Relaxed surfaces of SrZr4N6 (Cmcm)

Miller indices refer to the conventional cell with roughly a = 3.3 Å, b = 10.9 Å, c = 16.9 Å. A slab's termination, or an adsorbate's site, needn't be the most stable one. Unless it was free, the lattice is the bulk crystal's, which may come from another functional.

A (130) slab (60 N, 10 Sr and 40 Zr atoms), relaxed in r2SCAN:
110
Lattice="7.2718 0 0 0 16.8536 0 0 0 27.6532" pbc="T T F"
Sr 5.119 4.213 7.576
N 0.413 4.213 7.67
N 3.091 2.43 8.041
N 3.091 5.997 8.041
Zr 1.031 2.388 8.299
Zr 1.031 6.039 8.299
N 6.145 1.303 8.689
N 6.145 7.123 8.689
Zr 3.99 0.836 8.871
Zr 3.99 7.591 8.871
N 1.826 8.486 9.189
N 1.826 16.795 9.189
Zr 6.969 9.053 9.412
Zr 6.969 16.227 9.412
N 4.749 9.694 9.608
N 4.749 15.586 9.608
Zr 2.611 10.647 9.821
Zr 2.611 14.633 9.821
N 3.251 12.64 9.861
Sr 5.812 12.64 9.894
N 0.515 10.919 10.007
N 0.515 14.362 10.007
Sr 3.081 4.213 10.116
N 5.539 4.213 10.072
N 0.985 2.589 10.398
N 0.985 5.838 10.398
Zr 6.129 2.381 10.652
Zr 6.129 6.045 10.652
N 3.958 1.387 10.941
N 3.958 7.039 10.941
Zr 1.83 0.867 11.175
Zr 1.83 7.56 11.175
N 6.948 0.01 11.422
N 6.948 8.417 11.422
Zr 4.789 9.251 11.678
Zr 4.789 16.03 11.678
N 2.644 9.859 11.872
N 2.644 15.421 11.872
Zr 0.448 10.806 12.121
Zr 0.448 14.474 12.121
N 5.637 10.985 12.412
N 5.637 14.295 12.412
Sr 0.89 4.213 12.566
N 3.39 4.213 12.609
N 1.107 12.64 12.623
Sr 3.589 12.64 12.571
N 6.078 2.538 12.828
N 6.078 5.889 12.828
Zr 3.977 2.351 13.107
Zr 3.977 6.076 13.107
N 1.798 1.331 13.351
N 1.798 7.095 13.351
Zr 6.924 0.818 13.578
Zr 6.924 7.609 13.578
N 4.769 0 13.827
N 4.769 8.427 13.827
Zr 2.613 9.244 14.075
Zr 2.613 16.036 14.075
N 0.467 9.758 14.303
N 0.467 15.522 14.303
Zr 5.56 10.778 14.546
Zr 5.56 14.502 14.546
N 3.459 10.965 14.825
N 3.459 14.316 14.825
N 1.158 4.213 15.03
N 6.147 12.64 15.044
Sr 5.948 4.213 15.083
Sr 1.375 12.64 15.087
N 3.9 2.558 15.241
N 3.9 5.868 15.241
Zr 1.817 2.379 15.533
Zr 1.817 6.048 15.533
N 6.893 1.433 15.781
N 6.893 6.994 15.781
Zr 4.748 0.824 15.975
Zr 4.748 7.603 15.975
N 2.589 8.437 16.231
N 2.589 16.844 16.231
Zr 0.435 9.293 16.478
Zr 0.435 15.987 16.478
N 5.579 9.814 16.712
N 5.579 15.466 16.712
Zr 3.408 10.808 17.001
Zr 3.408 14.472 17.001
N 1.28 11.016 17.255
N 1.28 14.264 17.255
Sr 6.456 12.64 17.537
N 1.75 2.492 17.646
N 1.75 5.935 17.646
N 3.998 12.64 17.582
Zr 6.926 2.22 17.832
Sr 3.725 4.213 17.76
N 6.286 4.213 17.793
Zr 6.926 6.206 17.832
N 4.788 1.267 18.046
N 4.788 7.159 18.046
Zr 2.568 0.626 18.241
Zr 2.568 7.801 18.241
N 0.439 0.059 18.464
N 0.439 8.368 18.464
Zr 5.547 9.263 18.783
Zr 5.547 16.017 18.783
N 3.392 9.73 18.964
N 3.392 15.55 18.964
Zr 1.235 10.815 19.354
Zr 1.235 14.466 19.354
N 6.446 10.857 19.612
N 6.446 14.424 19.612
N 1.852 12.64 19.983
Sr 4.418 12.64 20.077
